Relaxed structures from a DFT study of a regular O atom near the interface of amorphous SiO2 on amorphous InGaZnO4

They can include metastable forms and reference structures, such as a clean host or a free molecule. Learned potentials proposed many of the starting structures, and made any amorphous part.

A reaction's end (Ga20HIn20O150Si35Zn20, charge +1), relaxed in r2SCAN:
246
Lattice="11 0 0 0 11 0 0 0 26.3236" pbc="T T T"
Si 9.357 10.121 0.092
O 4.738 10.25 0.138
O 7.665 9.961 0.212
O 6.729 1.875 0.384
O 9.79 0.582 0.48
Zn 0.494 5.743 0.549
O 1.589 7.44 0.517
Zn 8.825 2.164 0.631
O 4.664 3.739 0.575
Ga 6.297 0.146 0.73
O 2.157 2.501 0.728
O 2.067 10.407 0.818
In 5.434 5.773 0.911
O 9.587 5.983 0.938
O 10.097 9.055 1.105
O 6.681 7.442 1.162
In 8.729 7.591 1.758
Ga 0.958 8.751 1.85
Zn 2.988 3.874 1.973
In 1.842 1.021 2.199
O 9.01 3.22 2.218
O 1.044 4.718 2.208
O 6.038 10.793 2.491
Zn 4.55 9.419 2.591
O 4.301 5.411 2.663
O 2.694 8.477 2.814
Ga 10.639 3.636 2.892
O 10.973 7.479 3.049
O 5.994 2.811 3.174
O 0.711 10.257 3.152
O 3.473 10.955 3.299
O 0.438 2.054 3.386
O 3.13 2.56 3.456
O 8.232 8.614 3.495
Zn 7.861 2.53 3.573
Zn 3.621 6.994 3.708
Ga 5.509 4.467 3.767
Zn 7.402 10.313 3.823
O 7.02 5.547 3.869
Zn 0.788 5.898 3.878
In 5.02 1.182 4.005
O 5.093 8.255 4.17
Ga 2.236 9.861 4.155
O 8.547 0.817 4.276
Zn 6.794 7.428 4.317
O 10.268 4.589 4.51
In 10.633 0.598 4.676
In 9.984 8.204 4.721
O 2.402 6.135 4.934
Ga 2.539 2.212 5.174
O 6.152 10.847 5.277
O 1.749 0.548 5.404
O 4.77 4.573 5.447
In 8.263 5.042 5.509
O 7.304 3.125 5.593
O 8.332 7.222 5.715
O 2.648 8.991 5.691
O 10.562 9.817 5.793
O 4.253 1.885 5.912
Zn 5.036 9.261 5.984
O 0.144 6.98 6.097
Zn 10.816 3.644 6.237
O 10.095 1.838 6.332
O 1.845 3.558 6.3
Ga 3.169 4.974 6.293
In 7.897 1.149 6.386
Ga 1.89 7.498 6.475
Ga 5.648 3.481 6.722
O 6.044 7.904 7.061
Ga 7.775 8.364 7.162
O 9.468 4.827 7.252
In 1.975 10.451 7.255
O 3.003 6.381 7.444
O 8.104 10.227 7.351
Ga 4.475 0.964 7.642
O 6.132 1.786 7.623
O 6.672 4.903 7.591
O 4.21 10.142 7.575
Ga 10.249 6.522 7.662
Zn 10.03 9.745 7.692
O 4.019 3.881 7.888
O 2.715 1.252 8.187
O 9.247 7.953 8.233
O 1.517 8.559 8.154
Zn 10.362 1.628 8.336
Ga 2.366 3.026 8.419
O 8.475 2.183 8.456
Zn 5.717 6.625 8.471
O 0.291 10.941 8.465
Ga 7.976 4.007 8.609
O 0.535 3.172 8.797
H 7.221 9.847 8.826
O 0.498 5.989 8.883
In 2.332 6.965 9.418
Ga 6.763 1.515 9.462
O 4.352 7.657 9.553
O 6.899 9.29 9.578
O 5.001 0.737 9.704
In 4.724 9.638 9.716
Zn 4.799 4.087 9.828
Ga 10.799 4.537 9.796
O 6.609 3.351 9.916
O 8.971 4.911 9.911
Zn 0.933 9.659 10.016
O 3.093 3.049 10.223
O 6.335 6.216 10.42
O 3.545 5.548 10.593
O 2.825 10.137 10.736
O 7.681 0.742 10.862
O 10.329 10.385 10.868
In 3.124 1.147 10.977
In 8.399 9.669 11.012
O 1.396 8.008 11.09
Ga 7.965 5.875 11.211
O 9.797 2.59 11.425
O 0.563 4.969 11.41
Ga 4.805 6.752 11.358
Zn 2.405 4.28 11.556
O 8.977 7.349 11.661
Ga 10.586 0.951 11.849
In 7.763 2.675 11.851
O 1.281 1.647 11.989
O 4.785 8.537 12.054
O 5.726 2.522 12.341
In 0.167 6.93 12.381
O 7.611 4.675 12.567
Zn 10.589 3.869 12.7
In 2.715 8.96 12.742
O 7.601 9.502 12.904
O 3.616 1.12 13.044
O 4.592 5.752 13.092
O 9.919 0.093 13.411
O 2.208 6.888 13.399
Si 5.117 1.553 13.529
O 2.486 4.188 13.482
Zn 8.525 7.893 13.589
Ga 5.761 9.215 13.559
O 5.939 0.154 13.677
O 10.21 5.551 13.668
O 10.417 8.428 13.694
O 1.374 10.204 13.741
Zn 7.909 0.227 13.852
In 5.971 4.241 13.906
Si 3.138 5.648 13.916
In 1.927 2.049 14.009
O 8.227 2.139 14.031
Si 10.842 9.927 14.141
O 10.869 2.701 14.189
O 6.631 7.741 14.391
O 4.076 9.223 14.522
O 5.096 2.557 14.77
Si 9.469 2.582 15.013
Si 9.756 5.495 15.223
O 8.653 6.692 15.441
O 3.444 5.671 15.502
O 9.092 4.064 15.56
O 6.384 5.297 15.554
Si 6.993 6.745 15.637
O 10.382 10.068 15.704
O 2.131 2.052 15.981
O 0.049 5.719 16.143
Si 4.045 9.695 16.095
O 9.707 1.577 16.248
O 5.388 10.573 16.286
O 7.901 10.776 16.443
O 2.741 10.542 16.499
Si 9.507 0.027 16.665
Si 3.6 5.117 17.026
O 6.626 7.435 17.043
Si 2.476 1.025 17.145
O 4.408 3.742 17.061
O 4.186 8.46 17.114
Si 6.516 0.18 17.247
O 6.317 1.779 17.385
O 2.098 4.943 17.628
Si 0.59 5.522 17.644
Si 4.974 2.531 17.938
Si 5.24 7.509 17.888
O 3.796 1.423 18.019
O 4.456 6.109 17.986
O 1.256 0.96 18.202
O 9.919 10.77 18.193
O 0.588 7.005 18.297
O 10.594 4.556 18.488
O 6.485 10.53 18.73
Si 10.921 0.727 19.05
O 10.066 2.08 19.295
O 5.728 8.079 19.332
O 5.38 3.102 19.407
O 2.624 8.093 19.629
Si 1.168 7.387 19.741
Si 10.35 3.589 19.762
Si 5.872 9.604 19.903
O 4.348 9.973 20.333
O 3.141 4.04 20.396
O 0.306 0.053 20.456
O 0.181 8.417 20.5
O 1.333 6.035 20.602
O 0.674 3.513 20.675
Si 4.719 3.866 20.65
O 9.131 4.139 20.707
O 5.291 5.371 20.868
Si 3.351 8.829 20.883
Si 1.794 4.574 21.084
Si 0.631 9.744 21.328
O 6.724 9.748 21.261
O 2.197 9.588 21.724
O 4.08 7.671 21.775
O 4.954 3.017 22.008
Si 5.04 6.405 22.084
Si 8.836 3.962 22.286
O 7.533 3.053 22.534
O 6.506 6.954 22.452
O 1.963 4.673 22.682
O 10.84 9.847 22.711
O 6.069 0.833 22.837
Si 6.754 10.368 22.775
O 8.923 8.05 22.853
Si 6.1 2.43 22.975
O 10.163 3.383 23.003
O 8.576 5.404 23.066
O 8.335 10.623 23.071
Si 7.886 6.888 23.24
O 4.405 5.547 23.338
Si 9.444 9.503 23.39
Si 2.955 5.026 23.889
O 6.103 9.396 23.874
O 5.759 2.864 24.504
Si 10.597 3.38 24.569
O 2.389 6.311 24.718
O 0.768 2.292 24.802
O 2.993 3.667 24.793
O 7.621 6.936 24.853
O 9.707 9.483 24.975
O 2.849 9.058 25.089
O 3.024 0.893 25.163
O 10.95 4.869 25.155
O 9.164 3.121 25.331
Si 2.267 2.342 25.43
In 8.732 5.219 25.579
In 6.212 8.434 25.646
Si 2.781 7.537 25.701
Si 3.149 10.44 25.921
Si 5.953 3.193 26.071
O 4.34 7.258 26.181
O 6.896 4.527 26.278

A reaction's end (Ga20HIn20O150Si35Zn20, charge +1), relaxed in r2SCAN:
246
Lattice="11 0 0 0 11 0 0 0 26.3236" pbc="T T T"
Si 9.345 10.123 0.087
O 4.747 10.277 0.099
O 7.654 9.986 0.191
O 6.732 1.906 0.397
O 9.788 0.586 0.46
Zn 0.486 5.771 0.54
O 1.563 7.477 0.521
Zn 8.839 2.175 0.612
O 4.661 3.769 0.582
Ga 6.294 0.171 0.706
O 2.161 2.524 0.723
O 2.104 10.442 0.815
In 5.432 5.804 0.937
O 9.584 6.019 0.948
O 10.063 9.065 1.122
O 6.676 7.473 1.15
In 8.706 7.597 1.813
Ga 0.905 8.753 1.875
Zn 2.987 3.899 1.966
In 1.864 1.034 2.188
O 9.043 3.254 2.186
O 1.054 4.755 2.2
O 6.017 10.812 2.465
Zn 4.526 9.434 2.556
O 4.267 5.437 2.671
O 2.674 8.491 2.815
Ga 10.669 3.652 2.879
O 10.919 7.526 3.102
O 0.708 10.302 3.114
O 5.997 2.865 3.155
O 3.483 10.946 3.346
O 0.468 2.077 3.374
O 3.149 2.562 3.45
Zn 7.858 2.577 3.508
O 8.18 8.639 3.527
Zn 3.587 7.01 3.714
Ga 5.502 4.514 3.772
O 7.002 5.583 3.796
Zn 7.428 10.374 3.773
Zn 0.761 5.944 3.868
In 5.016 1.243 3.966
O 8.557 0.888 4.234
O 5.093 8.258 4.18
Ga 2.189 9.873 4.151
O 10.299 4.59 4.507
Zn 6.808 7.44 4.453
In 10.634 0.631 4.651
In 9.857 8.176 4.811
O 2.364 6.155 4.945
Ga 2.557 2.21 5.176
O 6.187 10.935 5.221
O 1.747 0.559 5.413
In 8.312 5.047 5.428
O 4.762 4.609 5.458
O 7.284 3.191 5.593
O 2.6 8.989 5.679
Zn 4.943 9.478 5.71
O 10.543 9.844 5.732
O 8.294 7.106 5.753
O 4.271 1.895 5.923
O 0.096 7.013 6.147
O 10.111 1.878 6.314
O 1.859 3.555 6.294
Zn 10.835 3.686 6.272
Ga 3.146 4.988 6.287
In 7.929 1.252 6.352
Ga 1.842 7.506 6.496
Ga 5.613 3.481 6.729
O 6.061 7.973 7.244
O 9.435 4.835 7.28
In 2.025 10.458 7.259
O 2.974 6.388 7.443
O 4.297 10.084 7.461
O 8.161 10.486 7.468
O 6.153 1.807 7.62
H 5.293 8.447 7.629
Zn 10.052 9.826 7.609
Ga 4.55 0.895 7.672
O 6.611 4.882 7.681
Ga 10.106 6.589 7.664
O 4.013 3.897 7.908
Ga 7.56 8.84 7.992
O 2.791 1.221 8.22
O 1.562 8.593 8.184
Zn 10.389 1.645 8.325
O 9.238 8.095 8.28
Ga 2.405 3.002 8.42
O 8.514 2.209 8.458
O 0.334 10.972 8.454
Ga 7.986 4.007 8.624
Zn 5.736 6.414 8.592
O 0.574 3.209 8.771
O 0.425 6.094 8.874
Ga 6.862 1.437 9.411
In 2.348 6.962 9.419
O 4.403 7.628 9.514
O 5.072 0.642 9.678
Ga 10.813 4.595 9.741
O 6.92 9.073 9.712
O 6.643 3.271 9.938
Zn 4.836 3.995 9.874
O 8.974 4.905 9.934
Zn 0.938 9.617 9.985
In 4.853 9.571 10.003
O 3.123 3.011 10.241
O 6.332 6.105 10.521
O 3.541 5.527 10.597
O 2.87 10.094 10.788
O 7.697 0.679 10.868
O 10.358 10.337 10.87
In 3.12 1.108 10.97
In 8.424 9.631 11.024
O 1.421 7.988 11.104
Ga 7.99 5.82 11.28
O 9.781 2.533 11.428
O 0.569 4.943 11.383
Ga 4.804 6.674 11.415
Zn 2.4 4.247 11.558
O 9.005 7.293 11.706
Ga 10.588 0.91 11.841
In 7.748 2.617 11.847
O 1.282 1.616 11.973
O 4.804 8.491 12.063
O 5.712 2.502 12.354
In 0.178 6.897 12.374
O 7.65 4.605 12.62
Zn 10.574 3.832 12.662
In 2.7 8.936 12.775
O 7.624 9.463 12.937
O 3.609 1.091 13.045
O 4.603 5.701 13.121
O 9.927 0.059 13.411
O 2.227 6.856 13.402
Si 5.109 1.517 13.533
O 2.485 4.155 13.486
O 5.937 0.117 13.643
Zn 8.556 7.864 13.618
Ga 5.784 9.18 13.584
O 10.246 5.507 13.666
O 10.456 8.4 13.706
O 1.385 10.205 13.774
Zn 7.914 0.191 13.87
In 5.999 4.181 13.943
Si 3.139 5.607 13.931
In 1.912 2.004 14.005
O 8.219 2.099 14.049
O 10.865 2.672 14.168
Si 10.85 9.905 14.154
O 6.625 7.698 14.407
O 4.084 9.196 14.524
O 5.106 2.499 14.79
Si 9.475 2.552 15.007
Si 9.776 5.459 15.214
O 8.663 6.654 15.42
O 3.44 5.645 15.515
O 9.103 4.035 15.557
O 6.391 5.259 15.581
Si 7.003 6.706 15.648
O 10.375 10.039 15.713
O 2.132 2.017 15.976
O 0.059 5.698 16.143
Si 4.058 9.675 16.098
O 9.73 1.556 16.247
O 5.394 10.57 16.268
O 7.902 10.774 16.433
O 2.749 10.509 16.509
Si 9.51 0.011 16.668
Si 3.601 5.104 17.042
Si 2.477 0.997 17.146
O 4.399 3.723 17.072
O 6.656 7.397 17.06
O 4.224 8.444 17.113
Si 6.517 0.174 17.24
O 6.316 1.77 17.396
O 2.1 4.942 17.649
Si 0.591 5.518 17.649
Si 5.266 7.487 17.897
O 3.795 1.399 18.021
Si 4.968 2.513 17.95
O 4.468 6.095 17.993
O 1.256 0.929 18.201
O 9.91 10.761 18.201
O 0.579 7.008 18.288
O 10.591 4.557 18.492
O 6.489 10.509 18.715
Si 10.918 0.719 19.052
O 10.075 2.08 19.287
O 5.746 8.066 19.341
O 5.367 3.084 19.421
O 2.617 8.102 19.612
Si 1.163 7.393 19.731
Si 10.347 3.588 19.764
Si 5.879 9.598 19.9
O 4.352 9.968 20.317
O 3.132 4.033 20.411
O 0.295 0.055 20.464
O 0.178 8.42 20.496
O 1.336 6.04 20.589
O 0.666 3.523 20.684
Si 4.71 3.858 20.662
O 9.119 4.13 20.699
O 5.284 5.364 20.869
Si 3.347 8.832 20.868
Si 1.787 4.583 21.09
Si 0.628 9.744 21.328
O 6.728 9.768 21.255
O 2.198 9.594 21.712
O 4.071 7.67 21.757
O 4.948 3.018 22.024
Si 5.035 6.411 22.076
Si 8.828 3.969 22.281
O 6.502 6.966 22.431
O 7.529 3.057 22.538
O 1.953 4.706 22.687
O 10.844 9.841 22.716
O 8.919 8.055 22.844
Si 6.757 10.376 22.775
O 6.072 0.84 22.857
Si 6.099 2.438 22.989
O 10.16 3.401 22.998
O 8.567 5.414 23.047
O 8.339 10.625 23.077
Si 7.878 6.895 23.227
O 4.4 5.569 23.34
Si 9.445 9.501 23.393
Si 2.949 5.055 23.894
O 6.099 9.392 23.857
O 5.762 2.882 24.517
Si 10.589 3.411 24.565
O 2.385 6.335 24.733
O 0.761 2.326 24.805
O 2.991 3.693 24.792
O 7.608 6.942 24.838
O 9.707 9.471 24.978
O 3.02 0.922 25.14
O 2.84 9.081 25.082
O 10.937 4.902 25.15
O 9.155 3.153 25.324
Si 2.264 2.368 25.425
In 8.725 5.25 25.594
In 6.208 8.448 25.638
Si 2.768 7.568 25.714
Si 3.155 10.47 25.899
Si 5.953 3.223 26.082
O 4.321 7.29 26.21
O 6.892 4.558 26.293

A reaction's end (Ga20HIn20O150Si35Zn20, charge +1), relaxed in HSE06:
246
Lattice="11 0 0 0 11 0 0 0 26.3236" pbc="T T T"
Si 9.342 10.125 0.065
O 4.739 10.283 0.08
O 7.652 9.964 0.202
O 9.768 0.589 0.417
O 6.711 1.888 0.386
Zn 0.469 5.773 0.547
O 1.587 7.463 0.517
Zn 8.818 2.175 0.605
O 4.659 3.759 0.56
Ga 6.281 0.153 0.708
O 2.159 2.497 0.719
O 2.094 10.427 0.82
In 5.415 5.784 0.893
O 9.561 6.023 0.927
O 6.675 7.44 1.121
O 10.083 9.08 1.096
In 8.704 7.634 1.72
Ga 0.961 8.764 1.855
Zn 2.983 3.872 1.967
In 1.853 1.027 2.197
O 9.016 3.211 2.208
O 1.027 4.723 2.197
O 6.022 10.794 2.469
Zn 4.543 9.43 2.627
O 4.317 5.418 2.66
O 2.695 8.491 2.822
Ga 10.639 3.632 2.885
O 10.984 7.498 3.049
O 0.717 10.271 3.135
O 5.981 2.811 3.199
O 3.468 10.966 3.322
O 0.426 2.043 3.363
O 3.109 2.556 3.448
O 8.223 8.614 3.475
Zn 7.855 2.542 3.562
Zn 3.615 6.999 3.712
Ga 5.502 4.47 3.779
Zn 7.402 10.331 3.799
O 7.015 5.537 3.891
Zn 0.784 5.903 3.868
In 5.016 1.182 4.008
O 5.095 8.25 4.181
Ga 2.221 9.872 4.159
O 8.54 0.832 4.276
Zn 6.797 7.421 4.295
O 10.262 4.588 4.499
In 10.622 0.611 4.666
In 9.975 8.203 4.699
O 2.396 6.139 4.936
Ga 2.532 2.204 5.169
O 6.151 10.853 5.258
O 1.725 0.549 5.403
O 4.755 4.567 5.455
In 8.276 5.049 5.503
O 7.308 3.146 5.604
O 8.332 7.232 5.697
O 2.615 9.002 5.695
O 10.517 9.827 5.749
O 4.24 1.874 5.893
Zn 5.056 9.271 5.987
O 0.138 7.007 6.093
Zn 10.814 3.648 6.23
O 10.086 1.843 6.323
O 1.839 3.558 6.273
Ga 3.15 4.969 6.294
In 7.896 1.167 6.38
Ga 1.884 7.504 6.478
Ga 5.654 3.504 6.73
O 6.06 7.925 7.082
Ga 7.788 8.383 7.136
O 9.468 4.85 7.241
O 8.093 10.244 7.338
In 1.966 10.458 7.254
O 2.969 6.37 7.447
Ga 4.462 0.978 7.619
O 6.117 1.801 7.611
O 6.665 4.907 7.613
O 4.205 10.156 7.561
Ga 10.248 6.539 7.652
Zn 10.023 9.762 7.656
O 3.998 3.87 7.888
O 2.704 1.255 8.154
O 9.248 7.97 8.207
O 1.535 8.573 8.162
Zn 10.36 1.639 8.33
O 8.46 2.189 8.44
Ga 2.365 3.013 8.437
Zn 5.75 6.656 8.501
O 0.28 10.94 8.456
Ga 7.964 4.003 8.615
O 0.536 3.192 8.789
H 7.215 9.847 8.816
O 0.486 6.022 8.889
In 2.335 6.979 9.419
Ga 6.734 1.532 9.452
O 4.351 7.673 9.567
O 6.891 9.327 9.587
O 4.984 0.742 9.69
In 4.703 9.654 9.678
Zn 4.782 4.074 9.82
Ga 10.803 4.563 9.782
O 6.598 3.354 9.917
O 8.972 4.887 9.911
Zn 0.928 9.658 10.032
O 3.083 3.025 10.238
O 6.349 6.237 10.439
O 3.552 5.552 10.584
O 2.837 10.143 10.743
O 7.666 0.769 10.837
O 10.319 10.396 10.88
In 3.14 1.139 11.025
In 8.374 9.748 11.011
O 1.401 7.997 11.104
Ga 7.973 5.854 11.217
O 0.56 4.959 11.404
Ga 4.808 6.75 11.363
O 9.801 2.551 11.464
Zn 2.406 4.294 11.553
O 9.004 7.297 11.683
Ga 10.607 0.933 11.902
In 7.774 2.654 11.865
O 1.301 1.618 12.034
O 4.768 8.509 12.091
O 5.748 2.498 12.348
In 0.159 6.918 12.384
O 7.608 4.646 12.559
Zn 10.594 3.853 12.703
In 2.718 8.923 12.759
O 7.595 9.499 12.885
O 3.635 1.14 13.076
O 4.597 5.73 13.092
O 9.932 0.053 13.441
O 2.219 6.865 13.4
Si 5.145 1.55 13.546
O 2.501 4.179 13.481
Zn 8.528 7.889 13.569
Ga 5.762 9.204 13.569
O 5.95 0.143 13.698
O 10.235 5.526 13.682
O 10.418 8.398 13.715
O 1.38 10.143 13.755
Zn 7.918 0.2 13.913
In 5.988 4.242 13.906
Si 3.15 5.634 13.921
In 1.952 2.076 14.034
O 8.258 2.114 14.04
O 10.89 2.685 14.198
Si 10.853 9.887 14.166
O 6.668 7.762 14.422
O 4.09 9.221 14.541
O 5.143 2.563 14.773
Si 9.493 2.563 15.021
Si 9.774 5.474 15.231
O 8.673 6.666 15.447
O 6.394 5.308 15.538
O 3.452 5.652 15.503
O 9.115 4.042 15.568
Si 7.023 6.741 15.647
O 10.387 10.037 15.727
O 2.143 2.013 15.996
Si 4.067 9.686 16.11
O 0.061 5.706 16.154
O 9.736 1.555 16.251
O 5.399 10.578 16.302
O 7.911 10.787 16.448
O 2.761 10.516 16.532
Si 9.522 0.013 16.676
Si 3.612 5.115 17.03
O 4.404 3.732 17.072
O 6.663 7.41 17.063
O 4.229 8.447 17.115
Si 2.487 0.999 17.166
Si 6.526 0.182 17.26
O 6.319 1.777 17.41
O 2.111 4.96 17.635
Si 0.599 5.522 17.652
Si 5.274 7.494 17.892
O 3.8 1.415 18.035
Si 4.972 2.525 17.953
O 4.479 6.102 17.98
O 1.269 0.927 18.221
O 9.923 10.763 18.205
O 0.581 7.005 18.302
O 10.61 4.552 18.493
O 6.504 10.52 18.734
Si 10.928 0.715 19.061
O 10.087 2.076 19.29
O 5.75 8.072 19.334
O 5.369 3.101 19.418
O 2.617 8.1 19.622
Si 1.169 7.387 19.74
Si 10.353 3.584 19.761
Si 5.883 9.598 19.9
O 4.357 9.962 20.319
O 3.13 4.018 20.427
O 0.294 0.045 20.472
O 0.187 8.412 20.508
O 1.348 6.034 20.591
O 0.663 3.522 20.689
Si 4.709 3.855 20.664
O 9.122 4.122 20.69
O 5.271 5.363 20.871
Si 3.351 8.83 20.871
Si 1.786 4.576 21.094
Si 0.636 9.737 21.333
O 6.728 9.758 21.256
O 2.205 9.596 21.713
O 4.072 7.67 21.761
O 4.96 3.006 22.014
Si 5.024 6.405 22.077
Si 8.829 3.963 22.269
O 6.489 6.951 22.442
O 7.535 3.05 22.527
O 1.939 4.7 22.69
O 10.853 9.822 22.721
O 8.911 8.046 22.826
Si 6.77 10.372 22.766
O 6.086 0.833 22.85
Si 6.109 2.429 22.977
O 10.153 3.398 22.997
O 8.563 5.408 23.026
O 8.353 10.62 23.047
Si 7.877 6.885 23.212
O 4.382 5.558 23.332
Si 9.443 9.488 23.375
Si 2.937 5.04 23.89
O 6.129 9.395 23.86
O 5.768 2.87 24.502
Si 10.579 3.415 24.561
O 2.383 6.322 24.73
O 0.746 2.328 24.809
O 2.976 3.679 24.787
O 7.616 6.93 24.824
O 9.679 9.455 24.962
O 2.989 0.904 25.136
O 10.92 4.902 25.146
O 2.835 9.073 25.083
O 9.149 3.161 25.322
Si 2.248 2.354 25.422
In 8.715 5.242 25.581
In 6.21 8.436 25.62
Si 2.773 7.557 25.699
Si 3.146 10.461 25.901
Si 5.949 3.207 26.067
O 4.332 7.275 26.173
O 6.884 4.542 26.277

A reaction's end (Ga20HIn20O150Si35Zn20, charge +1), relaxed in HSE06:
246
Lattice="11 0 0 0 11 0 0 0 26.3236" pbc="T T T"
O 4.774 10.313 0.038
Si 9.336 10.079 0.08
O 7.645 9.96 0.196
O 9.792 0.547 0.39
O 6.737 1.892 0.421
Zn 8.876 2.144 0.505
O 1.573 7.493 0.52
O 4.667 3.749 0.57
Zn 0.441 5.812 0.564
Ga 6.294 0.15 0.73
O 2.17 2.499 0.719
O 2.154 10.442 0.831
In 5.4 5.794 0.907
O 9.532 6.065 0.955
O 6.619 7.477 1.113
O 10.027 9.055 1.16
In 8.603 7.626 1.79
Ga 0.954 8.729 1.896
Zn 3.012 3.865 1.96
O 9.095 3.226 2.096
In 1.928 1.009 2.2
O 1.064 4.726 2.17
O 6.067 10.78 2.504
O 4.321 5.405 2.676
Zn 4.633 9.379 2.725
Ga 10.712 3.59 2.831
O 2.768 8.464 2.841
O 0.028 7.485 3.076
O 0.767 10.242 3.137
O 6.003 2.81 3.204
O 0.456 1.995 3.32
Zn 7.866 2.464 3.3
O 3.133 2.527 3.438
O 3.538 10.935 3.382
O 8.166 8.548 3.589
Ga 5.535 4.48 3.796
Zn 3.687 6.988 3.763
Zn 7.468 10.311 3.839
O 7.004 5.577 3.869
Zn 0.833 5.888 3.85
In 5.068 1.178 4.048
O 8.563 0.889 4.199
Ga 2.265 9.835 4.155
O 5.159 8.233 4.319
O 10.357 4.51 4.463
In 10.64 0.595 4.644
Zn 6.862 7.38 4.746
In 9.94 8.126 4.718
O 2.415 6.142 4.947
Ga 2.543 2.183 5.159
In 8.408 4.926 5.316
O 6.287 10.913 5.335
O 1.71 0.543 5.418
O 4.743 4.564 5.46
O 7.246 3.208 5.639
O 2.598 9.012 5.721
O 10.319 9.84 5.705
O 8.555 6.937 5.769
O 4.234 1.836 5.899
Zn 5.146 9.319 6.027
O 0.164 7.018 6.088
O 1.853 3.547 6.243
In 7.921 1.318 6.31
O 10.082 1.85 6.289
Zn 10.864 3.637 6.277
Ga 3.137 4.964 6.302
Ga 1.887 7.495 6.474
Ga 5.644 3.557 6.77
O 6.262 7.977 7.051
O 9.43 4.751 7.243
In 2.049 10.484 7.273
O 2.995 6.39 7.451
Ga 10.03 6.54 7.485
Ga 4.487 0.983 7.641
O 6.104 1.847 7.641
Zn 10.331 9.552 7.607
O 4.261 10.155 7.577
O 8.214 10.541 7.611
O 6.556 4.927 7.731
O 3.968 3.895 7.899
Ga 7.575 8.745 8.014
O 1.467 8.616 8.129
O 2.739 1.267 8.194
O 9.258 8.055 8.248
Zn 10.374 1.65 8.306
O 8.468 2.208 8.425
Zn 5.645 6.625 8.411
O 0.314 10.968 8.442
Ga 2.378 3.023 8.479
H 8.291 10.971 8.473
Ga 7.956 4.02 8.6
O 0.546 3.233 8.763
O 0.376 6.107 8.758
In 2.258 6.994 9.392
Ga 6.688 1.552 9.474
O 4.32 7.676 9.506
O 4.979 0.718 9.724
Ga 10.774 4.657 9.683
O 6.902 9.163 9.671
Zn 4.807 4.135 9.835
In 4.768 9.631 9.781
O 8.938 4.919 9.903
O 6.607 3.349 9.954
Zn 0.924 9.71 10.061
O 3.111 3.04 10.263
O 6.275 6.169 10.444
O 3.476 5.589 10.566
O 7.667 0.73 10.786
O 2.834 10.142 10.763
O 10.287 10.398 10.873
In 3.131 1.144 11.03
O 1.365 8.011 11.083
In 8.353 9.698 11.06
Ga 7.917 5.844 11.216
O 0.519 4.99 11.337
Ga 4.761 6.752 11.339
O 9.763 2.534 11.461
Zn 2.359 4.308 11.533
O 8.944 7.299 11.69
Ga 10.579 0.93 11.901
In 7.75 2.629 11.867
O 1.277 1.618 12.014
O 4.755 8.523 12.06
O 5.727 2.477 12.341
In 0.125 6.926 12.36
Zn 10.563 3.864 12.645
O 7.596 4.632 12.569
In 2.694 8.931 12.756
O 7.585 9.504 12.948
O 3.603 1.144 13.085
O 4.564 5.726 13.072
O 9.91 0.056 13.444
O 2.196 6.878 13.383
Si 5.116 1.547 13.548
O 2.454 4.193 13.464
Zn 8.503 7.867 13.591
Ga 5.744 9.198 13.57
O 5.918 0.141 13.695
O 10.232 5.525 13.665
O 10.397 8.399 13.7
O 1.357 10.145 13.753
In 5.963 4.245 13.893
Si 3.12 5.64 13.906
Zn 7.887 0.196 13.981
In 1.92 2.091 14.024
O 8.232 2.11 14.047
O 10.864 2.701 14.16
Si 10.829 9.887 14.16
O 6.611 7.727 14.409
O 4.07 9.218 14.53
O 5.115 2.571 14.766
Si 9.482 2.568 15.003
Si 9.763 5.477 15.212
O 8.643 6.66 15.414
O 6.372 5.284 15.544
O 3.431 5.652 15.488
O 9.11 4.046 15.559
Si 6.99 6.722 15.638
O 10.365 10.029 15.723
O 2.103 2.011 15.991
O 0.036 5.732 16.146
Si 4.051 9.689 16.1
O 9.744 1.559 16.23
O 5.386 10.58 16.289
O 7.895 10.813 16.417
O 2.746 10.52 16.518
Si 9.511 0.022 16.664
Si 3.591 5.122 17.019
O 4.38 3.738 17.074
O 6.649 7.401 17.054
O 4.219 8.453 17.106
Si 6.509 0.192 17.246
Si 2.462 0.999 17.158
O 6.294 1.784 17.402
O 2.09 4.969 17.621
Si 0.58 5.537 17.643
Si 5.26 7.499 17.886
O 3.776 1.419 18.024
Si 4.948 2.53 17.952
O 4.457 6.111 17.969
O 1.252 0.906 18.222
O 9.892 10.774 18.197
O 0.571 7.015 18.302
O 10.589 4.563 18.479
O 6.504 10.522 18.715
Si 10.906 0.713 19.059
O 10.08 2.084 19.279
O 5.743 8.082 19.324
O 5.351 3.095 19.42
O 2.609 8.13 19.607
Si 10.34 3.595 19.747
Si 1.172 7.395 19.736
Si 5.886 9.607 19.892
O 4.363 9.979 20.316
O 0.252 0.039 20.473
O 3.122 3.985 20.456
O 0.185 8.403 20.519
O 1.381 6.04 20.576
O 0.651 3.539 20.673
Si 4.705 3.851 20.674
O 9.108 4.128 20.677
O 5.244 5.371 20.859
Si 3.344 8.854 20.86
Si 1.78 4.577 21.097
O 6.742 9.777 21.24
Si 0.621 9.738 21.338
O 4.059 7.687 21.746
O 2.197 9.623 21.699
O 4.989 3.02 22.029
Si 5.006 6.418 22.063
Si 8.832 3.973 22.26
O 6.475 6.955 22.422
O 7.564 3.029 22.532
O 1.916 4.711 22.695
O 10.848 9.81 22.733
O 8.9 8.036 22.827
Si 6.773 10.369 22.763
O 6.096 0.833 22.858
Si 6.133 2.428 22.99
O 10.181 3.444 22.973
O 8.541 5.41 23.012
O 8.352 10.602 23.082
Si 7.854 6.881 23.207
O 4.36 5.58 23.321
Si 9.443 9.464 23.396
O 6.109 9.377 23.829
Si 2.919 5.065 23.89
O 5.805 2.869 24.521
Si 10.584 3.461 24.541
O 2.358 6.35 24.723
O 0.744 2.374 24.814
O 2.977 3.707 24.793
O 7.583 6.923 24.817
O 9.684 9.395 24.983
O 2.987 0.925 25.121
O 2.844 9.093 25.082
O 10.898 4.943 25.159
O 9.138 3.19 25.269
Si 2.252 2.375 25.421
In 8.705 5.268 25.605
In 6.179 8.45 25.604
Si 2.761 7.578 25.698
Si 3.172 10.484 25.891
Si 5.968 3.208 26.088
O 4.313 7.271 26.165
O 6.888 4.55 26.315
